Relaxed point defects in Ga2SbP (I-42d)

Each is one defect in a periodic cell, named by the atoms that it adds and removes. Nearby atoms may have rearranged, and its site needn't be the most stable one. Unless it was free, the lattice is the bulk crystal's, which may come from another functional.

Te in place of one Sb atom (Ga24P12Sb11Te, atomic moments summing to 0.3 μB), relaxed in HSE06:
48
Lattice="2.8977 -8.693 -5.7469 2.8977 8.693 -5.7469 8.693 -2.8977 5.7469" pbc="T T T"
Sb 5.834 -2.896 -8.622
Ga 4.352 -4.542 -7.182
Ga 7.266 -1.226 -7.171
Ga 4.355 1.245 -7.164
P 5.814 -5.798 -5.778
Sb 2.907 -2.889 -5.751
P 5.807 0.002 -5.754
Sb 8.709 -2.887 -5.744
Sb 2.912 2.907 -5.735
Ga 4.611 -7.182 -4.261
Ga 7.047 -4.346 -4.309
Ga 4.566 -1.448 -4.313
Ga 10.364 -1.43 -4.307
Ga 7.045 1.448 -4.305
Ga 4.59 4.345 -4.308
Ga 12.787 -4.414 -4.242
P 5.81 -8.698 -2.89
Sb 2.893 -5.787 -2.878
Sb 8.707 -5.801 -2.885
P 5.808 -2.891 -2.89
P 11.608 -2.88 -2.885
Sb 2.912 0.003 -2.878
Sb 8.709 0.009 -2.878
P 5.819 2.901 -2.88
Ga 10.086 -9.85 -1.471
Ga 1.542 -1.727 -1.46
Ga 7.242 -7.439 -1.432
Ga 4.379 -4.136 -1.444
Ga 10.157 -4.135 -1.447
Ga 7.255 -1.652 -1.442
Ga 4.375 1.657 -1.442
Ga 10.169 1.658 -1.435
Ga 7.25 4.149 -1.429
P 8.687 -8.669 -0.01
Sb 5.798 -5.795 -0.005
P 2.946 -2.919 -0.004
P 8.705 -2.898 -0.024
Sb 5.805 -0.001 -0.004
P 8.707 2.892 -0.021
Ga 9.937 -7.228 1.434
Ga 7.472 -4.345 1.425
Ga 4.161 -1.451 1.442
Ga 9.936 -1.454 1.434
Ga 7.463 1.445 1.433
P 8.707 -5.786 2.867
Sb 5.818 -2.904 2.866
P 8.71 0.009 2.862
Te 8.697 -2.898 5.728

Te in place of one Sb atom (Ga24P12Sb11Te, charge -1), relaxed in HSE06:
48
Lattice="2.8977 -8.693 -5.7469 2.8977 8.693 -5.7469 8.693 -2.8977 5.7469" pbc="T T T"
Sb 5.791 -2.871 -8.625
P 8.708 -0.034 -8.585
Sb 5.695 2.903 -8.644
Ga 4.361 -4.575 -7.23
Ga 7.277 -1.258 -7.152
Ga 4.337 1.241 -7.167
P 5.819 -5.801 -5.869
Sb 2.91 -2.931 -5.753
Te 2.965 -8.602 -5.655
Sb 8.671 -2.94 -5.693
P 5.802 -0.002 -5.75
P 11.633 -0.043 -5.704
P 5.756 5.833 -5.74
Ga 6.978 -4.449 -4.254
Ga 12.83 -4.357 -4.345
Ga 4.562 -1.468 -4.323
Ga 10.345 -1.481 -4.312
Ga 7.078 1.466 -4.345
Ga 4.54 4.362 -4.309
Ga 5.29 -6.468 -3.543
Sb 8.733 -5.856 -2.87
P 5.769 -2.912 -2.878
P 11.604 -2.912 -2.885
Sb 2.895 -0.015 -2.896
Sb 8.69 -0.016 -2.888
P 5.824 2.904 -2.928
Ga 10.113 -9.967 -1.456
Ga 4.252 -4.134 -1.463
Ga 10.141 1.643 -1.456
Ga 4.352 1.691 -1.514
Ga 7.297 -7.548 -1.417
Ga 10.162 -4.177 -1.449
Ga 7.212 -1.663 -1.445
Ga 1.414 -1.644 -1.441
Ga 7.223 4.154 -1.441
Sb 5.796 -5.803 -0.098
P 8.696 -2.909 -0.043
Sb 5.774 0.02 -0.025
Sb 11.575 -0.005 0.013
P 8.696 2.891 -0.036
Ga 7.419 -4.344 1.386
Ga 9.919 -1.472 1.429
Ga 4.107 -1.415 1.438
Ga 7.467 1.429 1.421
Ga 9.905 -7.215 1.457
Sb 5.772 -2.905 2.83
P 8.652 -5.766 2.852
P 8.681 -0.038 2.861

Se in place of one P atom (Ga24P11Sb12Se, charge -1), relaxed in r2SCAN:
48
Lattice="2.8977 -8.693 -5.7469 2.8977 8.693 -5.7469 8.693 -2.8977 5.7469" pbc="T T T"
Sb 5.763 -0.016 -11.42
Sb 5.903 -2.771 -8.488
Ga 4.169 1.385 -7.279
Ga 4.412 -4.536 -7.248
Ga 7.185 -0.642 -7.117
Sb 8.56 -2.741 -5.88
P 5.824 -5.778 -5.783
Sb 8.708 2.78 -5.799
P 5.808 5.738 -5.761
Se 5.151 0.404 -5.207
Ga 4.704 -7.307 -4.378
Ga 7.083 -4.313 -4.376
Ga 10.326 -1.499 -4.401
Ga 12.841 -4.398 -4.224
Ga 7.057 1.542 -4.162
Ga 4.521 4.4 -4.248
Ga 4.338 -1.611 -4.056
P 5.996 -8.75 -3.072
Sb 2.979 -5.897 -2.918
Sb 8.722 -5.771 -2.902
P 11.544 -2.905 -2.892
Sb 8.739 -0.026 -2.912
P 11.599 2.83 -2.879
Sb 8.715 5.743 -2.89
P 5.819 -2.973 -2.845
P 5.787 2.984 -2.802
Sb 2.772 -0.03 -2.716
Ga 7.31 -7.519 -1.553
Ga 10.179 -9.965 -1.465
Ga 7.308 -1.694 -1.483
Ga 4.345 -4.215 -1.424
Ga 10.145 -4.132 -1.421
Ga 4.367 1.667 -1.442
Ga 10.08 1.7 -1.425
Ga 1.352 -1.729 -1.332
Ga 7.182 4.228 -1.345
Sb 5.895 -0.007 -0.094
P 8.717 -8.738 -0.045
Sb 11.577 -5.85 -0.018
P 8.689 -2.937 0.008
Sb 11.524 0.084 0.033
P 8.672 2.954 0.001
Ga 4.272 -1.497 1.299
Ga 9.947 -7.329 1.431
Ga 7.457 -4.43 1.427
Ga 9.923 -1.475 1.445
Ga 7.482 1.457 1.416
P 8.709 0.002 2.858

Se in place of one P atom (Ga48P23Sb24Se, charge +1), relaxed in r2SCAN:
96
Lattice="-8.693 -8.693 -5.7469 8.693 -8.693 -5.7469 5.7954 -5.7954 11.4938" pbc="T T T"
Ga 1.667 -15.942 -10.079
Sb 0.019 -14.463 -8.651
Ga 1.543 -18.726 -7.295
Ga -4.359 -12.815 -7.195
Ga 1.443 -12.806 -7.18
Sb 2.917 -14.47 -5.763
P 5.795 -11.588 -5.752
P -0.002 -11.585 -5.745
Sb 2.892 -8.705 -5.744
Ga 4.581 -18.831 -4.313
Ga -1.229 -13.026 -4.31
Ga 4.573 -13.026 -4.303
Ga -4.544 -10.147 -4.332
Ga 1.226 -10.141 -4.304
Ga 7.025 -10.129 -4.336
Ga -1.233 -7.245 -4.307
Ga 4.544 -7.239 -4.324
Ga 1.336 -15.844 -4.204
P 5.796 -14.489 -2.874
Sb -2.897 -11.588 -2.87
Sb 2.894 -11.592 -2.873
Sb 8.666 -11.615 -2.904
P -5.768 -8.682 -2.897
P 0 -8.693 -2.872
P 5.772 -8.707 -2.893
Sb -2.898 -5.791 -2.876
Sb 2.891 -5.799 -2.873
Sb 2.92 -17.409 -2.845
P -0.012 -14.464 -2.848
Ga 7.15 -7.355 -1.543
Ga 4.342 -21.508 -1.445
Ga -1.439 -15.719 -1.409
Ga 4.358 -15.711 -1.423
Ga 7.246 -13.273 -1.432
Ga 1.455 -13.24 -1.418
Ga -1.442 -9.925 -1.437
Ga 4.328 -9.919 -1.435
Ga -4.329 -7.464 -1.438
Ga 1.445 -7.463 -1.439
Ga -1.447 -4.127 -1.44
Sb 5.801 -17.383 0.003
P 2.895 -14.491 0.004
P 8.693 -14.496 0
Sb -0.002 -11.586 0.013
Sb 5.773 -11.607 -0.016
P -2.891 -8.692 -0.001
P 2.889 -8.693 0.002
Se 8.695 -8.695 -0.003
Sb -0.003 -5.798 -0.004
Sb 5.777 -5.776 0.022
P 2.894 -2.895 -0.003
Ga 4.117 -18.818 1.423
Ga 1.667 -15.937 1.442
Ga 7.461 -15.938 1.441
Ga 9.918 -13.056 1.438
Ga -1.667 -13.04 1.44
Ga 4.118 -13.048 1.447
Ga 1.664 -10.14 1.443
Ga -1.662 -7.243 1.437
Ga 4.111 -7.246 1.435
Ga 1.671 -4.358 1.42
Ga 7.358 -10.235 1.544
P 2.899 -17.385 2.878
P 8.693 -17.388 2.876
Sb 0.001 -14.488 2.873
Sb 5.793 -14.492 2.871
Sb 11.59 -14.491 2.876
P -2.895 -11.589 2.875
P 2.898 -11.588 2.875
P 8.705 -11.618 2.9
Sb 0 -8.691 2.874
Sb 5.775 -8.667 2.904
P 2.895 -5.793 2.876
Ga 4.347 -16.155 4.307
Ga 10.14 -16.157 4.307
Ga 1.449 -12.821 4.306
Ga 7.231 -12.841 4.326
Ga -1.447 -10.357 4.308
Ga 4.339 -10.368 4.321
Ga 10.135 -10.361 4.33
Ga 1.45 -7.031 4.309
Ga 4.357 -4.573 4.304
Sb -2.899 -14.482 5.735
Sb 2.906 -14.483 5.739
P 0.001 -11.59 5.742
P 11.59 -11.594 5.749
P 5.793 -11.593 5.752
Sb 2.895 -8.695 5.753
Sb 8.693 -8.698 5.764
P 5.795 -5.797 5.754
Sb 2.913 -2.918 5.771
Ga 1.226 -10.143 7.184
Ga 7.018 -10.144 7.19
Ga 4.562 -7.246 7.186
P 5.795 -8.691 8.623
Ga 7.245 -7.461 10.052

Se in place of one P atom (Ga48P23Sb24Se, atomic moments summing to 0.6 μB), relaxed in r2SCAN:
96
Lattice="-8.693 -8.693 -5.7469 8.693 -8.693 -5.7469 5.7954 -5.7954 11.4938" pbc="T T T"
Ga 1.669 -15.94 -10.082
Sb 0.022 -14.459 -8.661
Ga 1.536 -18.723 -7.302
Ga -4.358 -12.811 -7.194
Ga 1.445 -12.811 -7.186
Sb 2.913 -14.473 -5.763
P -5.801 -11.582 -5.754
P -0.001 -11.587 -5.755
P 5.799 -11.588 -5.762
Sb -2.911 -14.467 -5.74
Ga 4.582 -18.83 -4.32
Ga -1.231 -13.026 -4.317
Ga 4.569 -13.026 -4.314
Ga -4.546 -10.147 -4.332
Ga 1.226 -10.144 -4.312
Ga 7.026 -10.131 -4.341
Ga -1.232 -7.242 -4.313
Ga 4.539 -7.238 -4.332
Ga 1.324 -15.855 -4.201
Sb 2.931 -17.404 -2.85
P -0.007 -14.454 -2.854
P 5.794 -14.485 -2.882
Sb -2.895 -11.587 -2.876
Sb 2.897 -11.59 -2.878
Sb 8.67 -11.617 -2.913
P -5.765 -8.68 -2.904
P 0.001 -8.692 -2.882
P 5.767 -8.703 -2.912
Sb -2.899 -5.791 -2.883
Sb 2.895 -5.794 -2.875
Ga 7.156 -7.367 -1.553
Ga 4.343 -21.505 -1.451
Ga -1.448 -4.127 -1.45
Ga -1.436 -15.714 -1.419
Ga 4.36 -15.709 -1.428
Ga 7.242 -13.272 -1.436
Ga 1.452 -13.238 -1.418
Ga -1.44 -9.925 -1.444
Ga 4.331 -9.915 -1.446
Ga -4.334 -7.465 -1.439
Ga 1.44 -7.464 -1.443
Sb 0.003 -17.386 0.005
Sb 5.803 -17.38 -0.001
P -2.894 -14.489 0.002
P 2.897 -14.489 -0.004
P 8.697 -14.49 -0.009
Sb -5.775 -11.605 0.013
Sb -0.001 -11.579 0.01
Sb 5.777 -11.599 -0.025
P -2.886 -8.692 -0.009
P 2.892 -8.688 -0.009
Se 8.693 -8.698 -0.006
Sb -0.003 -5.794 -0.015
Ga 4.116 -18.821 1.423
Ga 1.669 -15.935 1.437
Ga 7.465 -15.934 1.436
Ga 9.919 -13.052 1.433
Ga -1.669 -13.041 1.438
Ga 4.118 -13.044 1.439
Ga 1.666 -10.134 1.438
Ga -1.664 -7.242 1.433
Ga 4.115 -7.244 1.426
Ga 1.669 -4.359 1.414
Ga 7.356 -10.238 1.544
P 2.901 -17.382 2.872
P 8.694 -17.384 2.872
Sb 0.005 -14.484 2.865
Sb 5.794 -14.488 2.863
Sb 11.591 -14.489 2.87
P -2.89 -11.584 2.868
P 2.901 -11.582 2.869
P 8.704 -11.614 2.893
Sb 0.001 -8.686 2.869
Sb 5.776 -8.666 2.898
P 2.898 -5.791 2.866
Ga 4.347 -16.153 4.305
Ga 10.138 -16.159 4.306
Ga 1.452 -12.82 4.299
Ga 7.23 -12.837 4.318
Ga -1.447 -10.355 4.306
Ga 4.335 -10.365 4.322
Ga 10.139 -10.359 4.323
Ga 1.452 -7.028 4.302
Ga 4.355 -4.574 4.303
Sb -2.9 -14.477 5.729
Sb 2.906 -14.48 5.734
Sb 8.686 -14.497 5.737
P 0.005 -11.588 5.733
P 5.795 -11.588 5.744
P 11.593 -11.592 5.744
Sb 2.895 -8.689 5.749
Ga 1.224 -10.141 7.18
Ga 7.021 -10.143 7.185
Ga 4.563 -7.243 7.182
P 5.798 -8.689 8.614
Ga 7.242 -7.457 10.048

Se in place of one P atom (Ga24P11Sb12Se, charge +1), relaxed in HSE06:
48
Lattice="2.8977 -8.693 -5.7469 2.8977 8.693 -5.7469 8.693 -2.8977 5.7469" pbc="T T T"
Sb 5.771 -2.92 -8.653
Ga 7.33 -1.339 -7.296
Ga 4.252 1.342 -7.293
Ga 4.347 -4.569 -7.183
P 5.801 -5.8 -5.76
Se 5.796 0.001 -5.757
Sb 8.696 -2.906 -5.726
Sb 14.482 -2.894 -5.747
Sb 2.887 2.911 -5.726
Ga 4.56 -7.249 -4.333
Ga 7.028 -4.362 -4.307
Ga 12.825 -4.344 -4.33
Ga 10.352 -1.432 -4.331
Ga 4.569 4.355 -4.323
Ga 4.455 -1.533 -4.206
Ga 7.135 1.53 -4.202
P 5.817 -8.68 -2.9
Sb 2.919 -5.779 -2.907
Sb 8.695 -5.797 -2.878
P 5.808 -2.918 -2.856
P 11.565 -2.911 -2.904
P 5.785 2.922 -2.858
Sb 2.876 0.019 -2.849
Sb 8.715 -0.026 -2.846
Ga 10.149 -9.935 -1.451
Ga 7.254 -7.456 -1.438
Ga 4.343 -4.145 -1.424
Ga 10.13 -4.134 -1.441
Ga 1.432 -1.664 -1.427
Ga 7.233 -1.656 -1.413
Ga 4.361 1.655 -1.426
Ga 10.151 1.668 -1.436
Ga 7.25 4.149 -1.426
P 8.702 -8.699 -0.019
Sb 5.814 -5.789 -0.008
Sb 11.578 -5.803 -0.019
P 2.899 -2.896 -0.012
P 8.692 -2.904 -0.006
Sb 5.803 0.009 0.013
P 8.695 2.896 -0.013
Ga 9.92 -7.244 1.427
Ga 7.458 -4.34 1.444
Ga 4.149 -1.457 1.427
Ga 9.918 -1.455 1.435
Ga 7.464 1.459 1.438
P 8.696 -5.798 2.865
Sb 5.795 -2.9 2.871
P 8.696 0.002 2.865

Se in place of one P atom (Ga24P11Sb12Se, atomic moments summing to 0.3 μB), relaxed in HSE06:
48
Lattice="2.8977 -8.693 -5.7469 2.8977 8.693 -5.7469 8.693 -2.8977 5.7469" pbc="T T T"
Sb 5.777 -2.905 -8.642
Ga 7.342 -1.325 -7.274
Ga 4.224 1.353 -7.263
Ga 4.347 -4.552 -7.17
P 5.794 -5.786 -5.747
Sb 8.688 -2.899 -5.734
Sb 14.461 -2.886 -5.729
Se 5.778 -0.001 -5.739
Ga 4.551 -7.234 -4.311
Ga 7.024 -4.342 -4.294
Ga 12.799 -4.343 -4.307
Ga 10.338 -1.428 -4.33
Ga 4.562 4.364 -4.306
Ga 4.436 -1.534 -4.181
Ga 7.12 1.533 -4.189
P 5.82 -8.674 -2.906
Sb 2.891 -5.77 -2.898
Sb 8.69 -5.783 -2.869
P 11.549 -2.888 -2.907
P 11.584 2.9 -2.873
Sb 8.683 5.795 -2.871
P 5.8 -2.906 -2.84
Sb 2.868 0.029 -2.828
Sb 8.71 -0.006 -2.841
P 5.783 2.93 -2.85
Ga 10.136 -9.931 -1.438
Ga 7.244 -7.447 -1.433
Ga 4.329 -4.136 -1.421
Ga 10.127 -4.106 -1.429
Ga 1.421 -1.654 -1.412
Ga 7.236 -1.643 -1.402
Ga 4.354 1.676 -1.407
Ga 10.14 1.684 -1.412
Ga 7.243 4.15 -1.404
P 8.686 -8.695 -0.018
Sb 5.799 -5.787 -0.003
Sb 11.56 -5.794 -0.01
P 2.888 -2.893 -0.008
P 8.687 -2.886 0.006
Sb 5.79 0.012 0.022
Sb 11.577 0.038 0.02
P 8.676 2.898 -0.006
Ga 9.901 -7.245 1.436
Ga 4.131 -1.456 1.436
Ga 9.921 -1.432 1.45
Ga 7.453 -4.335 1.453
Ga 7.45 1.461 1.454
P 8.686 0.012 2.881

Se in place of one P atom (Ga24P11Sb12Se, charge -1), relaxed in HSE06:
48
Lattice="2.8977 -8.693 -5.7469 2.8977 8.693 -5.7469 8.693 -2.8977 5.7469" pbc="T T T"
Sb 5.766 -0.011 -11.41
Sb 5.914 -2.778 -8.508
Ga 4.17 1.388 -7.279
Ga 4.413 -4.52 -7.245
Ga 7.173 -0.642 -7.107
Sb 8.568 -2.738 -5.88
P 5.817 -5.789 -5.788
Sb 8.702 2.79 -5.787
P 5.808 5.741 -5.765
Se 5.143 0.412 -5.206
Ga 4.693 -7.308 -4.365
Ga 7.085 -4.314 -4.389
Ga 10.326 -1.494 -4.408
Ga 4.526 4.39 -4.254
Ga 12.847 -4.4 -4.222
Ga 7.065 1.53 -4.168
Ga 4.333 -1.602 -4.054
P 5.989 -8.758 -3.062
Sb 2.973 -5.894 -2.915
Sb 8.719 -5.767 -2.916
P 11.539 -2.907 -2.892
Sb 8.74 -0.034 -2.917
P 11.604 2.832 -2.878
Sb 8.713 5.742 -2.89
P 5.822 -2.972 -2.85
P 5.796 2.973 -2.807
Sb 2.77 -0.023 -2.721
Ga 7.294 -7.5 -1.551
Ga 10.18 -9.976 -1.464
Ga 7.302 -1.679 -1.482
Ga 4.347 -4.219 -1.426
Ga 10.145 -4.145 -1.419
Ga 4.37 1.655 -1.446
Ga 10.086 1.683 -1.431
Ga 1.354 -1.712 -1.334
Ga 7.186 4.225 -1.344
P 8.712 -8.731 -0.06
Sb 5.895 0.001 -0.083
Sb 11.575 -5.847 -0.003
P 8.684 -2.936 0.004
Sb 11.527 0.082 0.04
P 8.682 2.945 -0.002
Ga 4.274 -1.496 1.304
Ga 9.948 -7.334 1.431
Ga 7.45 -4.426 1.43
Ga 9.929 -1.475 1.442
Ga 7.483 1.456 1.421
P 8.717 0 2.864

As in place of one Ga atom (AsGa23P12Sb12, charge -2), loosely relaxed in r2SCAN:
48
Lattice="2.8977 -8.693 -5.7469 2.8977 8.693 -5.7469 8.693 -2.8977 5.7469" pbc="T T T"
Sb 5.777 -2.829 -8.632
P 8.898 -0.415 -8.19
Ga 4.332 -4.501 -7.232
Ga 4.363 1.316 -7.227
Ga 7.161 -1.315 -6.974
P 5.797 -5.738 -5.888
P 5.719 0.039 -5.7
P 11.663 0 -5.664
Sb 8.663 -2.976 -5.631
As 5.164 -7.824 -4.441
Ga 6.95 -4.426 -4.293
Ga 12.815 -4.268 -4.306
Ga 4.495 -1.43 -4.287
Ga 10.359 -1.446 -4.305
Ga 7.037 1.488 -4.334
Ga 4.557 4.411 -4.319
Sb 3.002 -5.917 -3.042
P 5.759 -2.906 -2.887
Sb 8.688 0.017 -2.886
P 11.538 2.923 -2.883
P 5.835 2.97 -2.924
Sb 8.623 -5.859 -2.838
P 11.559 -2.887 -2.837
Sb 2.87 0.032 -2.84
Ga 10.118 -9.896 -1.46
Ga 4.265 -4.191 -1.51
Ga 7.251 -1.685 -1.468
Ga 4.382 1.765 -1.509
Ga 7.268 4.241 -1.477
Ga 10.11 -4.163 -1.429
Ga 1.374 -1.654 -1.435
Ga 10.112 1.703 -1.423
Ga 7.26 -7.529 -1.298
P 2.867 -2.896 -0.07
Sb 5.834 0.05 -0.098
Sb 11.587 -11.544 -0.006
Sb 5.8 -5.758 -0.021
Sb 11.553 -5.811 0.024
P 8.685 -2.898 -0.01
Sb 11.584 0.037 -0.006
P 8.671 2.964 -0.006
Ga 3.916 -1.187 1.196
Ga 9.923 -1.43 1.424
Ga 7.436 1.49 1.42
Ga 7.431 -4.303 1.483
Ga 9.951 -7.271 1.596
Sb 5.752 -2.778 2.753
P 8.677 0.035 2.84

As in place of one Ga atom (AsGa23P12Sb12, charge -4), loosely relaxed in r2SCAN:
48
Lattice="2.8977 -8.693 -5.7469 2.8977 8.693 -5.7469 8.693 -2.8977 5.7469" pbc="T T T"
Sb 5.719 -2.818 -8.734
P 8.586 -0.085 -8.477
Ga 4.147 -4.532 -7.475
Ga 4.379 1.264 -7.238
Ga 7.263 -1.4 -7.078
P 6.052 -5.245 -6.451
P 5.734 5.798 -5.773
Sb 2.914 -2.998 -5.689
P 5.771 -0.062 -5.749
P 11.589 -0.08 -5.657
Sb 3.026 -8.478 -5.563
Sb 8.554 -3.138 -5.552
As 5.796 -6.556 -4.54
Ga 12.825 -4.234 -4.463
Ga 7.079 1.414 -4.405
Ga 10.293 -1.562 -4.305
Ga 4.59 -1.543 -4.295
Ga 4.511 4.356 -4.346
Ga 6.995 -4.603 -3.869
Sb 3.016 -5.981 -3.092
Sb 2.817 -0.101 -2.956
P 5.844 2.872 -3.03
Sb 8.65 -0.053 -2.866
P 11.538 2.911 -2.872
Sb 8.626 5.793 -2.886
P 11.576 -2.936 -2.844
P 5.772 -2.894 -2.746
Sb 8.843 -5.897 -2.59
Ga 4.249 1.715 -1.714
Ga 4.196 -4.202 -1.502
Ga 10.106 1.639 -1.456
Ga 10.118 -10.008 -1.383
Ga 7.246 -7.654 -1.392
Ga 7.161 4.109 -1.446
Ga 10.232 -4.145 -1.288
Ga 1.308 -1.598 -1.345
Ga 7.128 -1.587 -1.296
Sb 5.812 -5.824 -0.114
P 8.64 -2.918 -0.004
Sb 11.551 -0.054 -0.002
Sb 5.548 0.131 0.006
P 8.649 2.888 -0.044
Ga 7.387 -4.372 1.438
Ga 9.842 -1.468 1.437
Ga 7.334 1.487 1.376
Ga 4.003 -1.425 1.52
Ga 9.91 -7.332 1.588
P 8.474 -0.047 2.743

As in place of one Ga atom (AsGa23P12Sb12, charge -3, atomic moments summing to 0.5 μB), loosely relaxed in r2SCAN:
48
Lattice="2.8977 -8.693 -5.7469 2.8977 8.693 -5.7469 8.693 -2.8977 5.7469" pbc="T T T"
Sb 5.772 -2.789 -8.661
P 9.024 -0.557 -8.017
Ga 4.365 -4.503 -7.275
Ga 4.376 1.321 -7.264
Ga 7.148 -1.328 -6.93
P 5.709 -5.797 -5.861
P 5.697 0.049 -5.696
Sb 2.943 -8.489 -5.643
Sb 8.639 -3.016 -5.593
Ga 12.827 -4.222 -4.387
Ga 6.901 -4.485 -4.301
Ga 10.38 -1.453 -4.328
Ga 4.473 -1.432 -4.296
Ga 7.01 1.504 -4.336
Ga 4.551 4.434 -4.333
As 5.437 -7.974 -4.165
Sb 3.079 -5.986 -3.097
P 5.75 -2.911 -2.905
P 11.56 -2.9 -2.854
Sb 2.842 0.029 -2.854
Sb 8.7 0.03 -2.935
P 5.799 2.977 -2.923
Sb 8.591 -5.898 -2.837
Ga 10.135 -9.91 -1.474
Ga 4.246 -4.201 -1.539
Ga 10.092 -4.18 -1.457
Ga 7.273 -1.679 -1.525
Ga 10.111 1.717 -1.452
Ga 4.329 1.772 -1.499
Ga 7.239 4.252 -1.484
Ga 1.317 -1.58 -1.366
Ga 7.269 -7.545 -1.213
Sb 5.853 0.041 -0.168
P 2.86 -2.896 -0.108
Sb 11.557 -5.817 -0.01
Sb 5.779 -5.738 -0.014
P 8.676 -2.899 -0.038
Sb 11.59 0.05 -0.036
P 8.663 2.975 -0.035
P 8.817 -8.692 0.11
Ga 3.997 -1.255 1.176
Ga 9.914 -1.421 1.391
Ga 7.416 1.484 1.381
Ga 7.428 -4.296 1.478
Ga 10.009 -7.277 1.624
Sb 5.732 -2.761 2.746
P 8.667 0.051 2.798
P 8.667 -5.747 2.867

As in place of one Ga atom (AsGa23P12Sb12, charge -1, atomic moments summing to 0.5 μB), relaxed in r2SCAN:
48
Lattice="2.8977 -8.693 -5.7469 2.8977 8.693 -5.7469 8.693 -2.8977 5.7469" pbc="T T T"
Sb 5.758 -2.863 -8.71
Sb 5.676 2.925 -8.589
P 8.741 -0.199 -8.493
Ga 4.293 -4.515 -7.335
Ga 4.294 1.178 -7.186
Ga 7.217 -1.346 -7.133
P 5.853 -5.622 -5.999
P 5.767 -0.041 -5.762
P 5.768 5.788 -5.758
Sb 8.7 -2.947 -5.699
P 11.614 -0.03 -5.726
Sb 2.983 -8.578 -5.645
Ga 12.817 -4.288 -4.412
Ga 7.033 1.438 -4.368
Ga 6.986 -4.396 -4.324
Ga 4.506 -1.478 -4.341
Ga 10.353 -1.454 -4.309
Ga 4.536 4.336 -4.335
As 4.956 -6.911 -4.036
Sb 8.648 -5.868 -2.899
P 5.742 -2.931 -2.912
P 11.55 -2.937 -2.894
Sb 2.855 -0.021 -2.905
Sb 8.661 -0.02 -2.894
P 5.813 2.889 -2.942
P 11.566 2.91 -2.881
Ga 10.08 -4.167 -1.474
Ga 4.294 -4.145 -1.452
Ga 7.175 -1.68 -1.462
Ga 10.122 1.649 -1.467
Ga 4.328 1.688 -1.543
Ga 7.229 4.126 -1.464
Ga 10.169 -9.955 -1.417
Ga 7.261 -7.569 -1.43
Ga 1.387 -1.629 -1.387
Sb 5.798 -5.831 -0.074
Sb 11.546 -5.822 -0.05
P 8.641 -2.918 -0.046
Sb 5.714 -0.002 -0.044
Sb 11.558 -0.031 -0.015
P 8.677 2.885 -0.043
Ga 9.883 -7.235 1.436
Ga 7.426 -4.373 1.414
Ga 9.875 -1.475 1.41
Ga 7.415 1.433 1.372
Ga 4.112 -1.503 1.451
P 8.63 -0.013 2.807
Sb 5.815 -2.914 2.865

As in place of one Ga atom (AsGa47P24Sb24, charge +2), relaxed in r2SCAN:
96
Lattice="-8.693 -8.693 -5.7469 8.693 -8.693 -5.7469 5.7954 -5.7954 11.4938" pbc="T T T"
As 1.634 -15.933 -10.052
Sb -0.057 -14.473 -8.556
Ga 1.399 -18.632 -7.172
Ga -4.345 -12.836 -7.195
Ga 1.503 -12.8 -7.15
Sb -2.882 -14.479 -5.751
P -0.001 -11.596 -5.752
P 5.808 -11.581 -5.753
Sb 2.905 -14.484 -5.717
Sb 2.895 -8.695 -5.744
Ga -4.543 -10.155 -4.361
Ga 4.554 -18.81 -4.328
Ga 1.222 -15.933 -4.293
Ga -1.229 -13.034 -4.309
Ga 4.581 -13.023 -4.291
Ga 7.004 -10.173 -4.251
Ga 1.238 -10.147 -4.309
Ga -1.21 -7.242 -4.309
Ga 4.547 -7.247 -4.307
Sb 2.894 -17.385 -2.871
P -0.01 -14.484 -2.867
P 5.801 -14.489 -2.864
Sb -2.906 -11.582 -2.867
Sb 2.889 -11.604 -2.869
Sb 8.696 -11.615 -2.871
P -5.795 -8.707 -2.882
P 0.005 -8.698 -2.875
P 5.771 -8.701 -2.866
Sb -2.874 -5.791 -2.873
Sb 2.89 -5.803 -2.867
Ga 4.312 -21.443 -1.47
Ga -1.455 -15.719 -1.437
Ga 4.332 -15.707 -1.445
Ga 1.442 -13.264 -1.433
Ga 7.239 -13.266 -1.419
Ga -1.445 -9.918 -1.443
Ga 4.331 -9.949 -1.426
Ga 1.45 -7.473 -1.433
Ga 7.213 -7.535 -1.405
Ga -4.335 -7.408 -1.429
Ga -1.429 -4.133 -1.421
Sb 5.801 -17.358 0.001
P 2.896 -14.485 0.002
P 8.709 -14.489 0.003
Sb -5.783 -11.578 -0.013
Sb -0.002 -11.588 -0.001
Sb 5.792 -11.596 0.012
P -2.903 -8.686 -0.018
P 2.895 -8.704 0.001
P 8.689 -8.702 0.024
Sb -0.001 -5.814 0.009
P 2.898 -2.914 -0.005
Ga 4.11 -18.802 1.379
Ga 1.686 -15.953 1.422
Ga 7.465 -15.915 1.445
Ga -1.676 -13.038 1.414
Ga 4.12 -13.043 1.444
Ga 9.922 -13.017 1.431
Ga 1.666 -10.15 1.438
Ga -1.679 -7.25 1.445
Ga 4.135 -7.263 1.429
Ga 1.667 -4.365 1.431
Ga 7.452 -10.159 1.455
Sb 0.003 -14.493 2.843
P -2.905 -11.58 2.849
P 2.912 -17.397 2.883
P 8.695 -17.368 2.881
Sb 5.795 -14.478 2.881
Sb 11.603 -14.491 2.871
P 2.89 -11.591 2.887
P 8.697 -11.592 2.885
Sb 0.005 -8.706 2.881
Sb 5.795 -8.696 2.878
P 2.909 -5.803 2.862
Ga 4.362 -16.156 4.302
Ga 10.147 -16.139 4.318
Ga 1.457 -12.866 4.294
Ga 7.247 -12.819 4.318
Ga 4.35 -10.365 4.31
Ga -1.501 -10.34 4.297
Ga 10.127 -10.343 4.31
Ga 1.453 -7.025 4.301
Ga 4.342 -4.569 4.301
Sb 2.919 -14.484 5.745
Sb 14.437 -14.501 5.694
P 5.798 -11.585 5.75
P 11.568 -11.588 5.748
Sb 2.884 -8.706 5.738
P 5.783 -5.801 5.741
P -0.007 -11.577 5.753
Sb 8.686 -8.685 5.754
Ga 1.247 -10.128 7.231
Ga 7.032 -10.14 7.187
Ga 4.56 -7.255 7.18
P 5.797 -8.688 8.631
Ga 7.298 -7.48 10.028
